Relaxed surfaces of CoP (Pnma)

Miller indices refer to the conventional cell with roughly a = 5.1 Å, b = 3.3 Å, c = 5.6 Å. A slab's termination, or an adsorbate's site, needn't be the most stable one. Unless it was free, the lattice is the bulk crystal's, which may come from another functional.

A (010) slab with NH2 added as an adsorbate (Co12H2NP12, net moment 0.2 μB), relaxed in r2SCAN with the first 12 atoms held:
27
Lattice="5.0038 0 0 0 5.5457 0 0 0 22.1676" pbc="T T F"
P 1.569 0.305 5.715
P 4.071 2.468 5.715
Co 2.463 3.881 6.103
Co 4.965 4.438 6.103
Co 0.021 1.125 7.416
Co 2.523 1.648 7.416
P 0.927 3.138 7.402
P 3.429 5.18 7.402
P 1.541 0.449 9.019
P 4.043 2.324 9.019
Co 2.511 3.9 9.032
Co 0.009 4.419 9.032
Co 4.995 1.111 10.619
Co 2.492 1.649 10.638
P 0.956 3.226 10.659
P 3.465 5.089 10.656
P 1.531 0.383 12.239
P 4.073 2.392 12.259
Co 2.498 3.92 12.305
Co 4.986 4.404 12.303
Co 2.542 1.647 13.533
Co 0.052 1.13 13.576
P 3.454 5.25 13.899
P 0.963 3.054 13.973
N 3.28 4.625 15.455
H 3.49 3.639 15.555
H 3.732 5.181 16.171
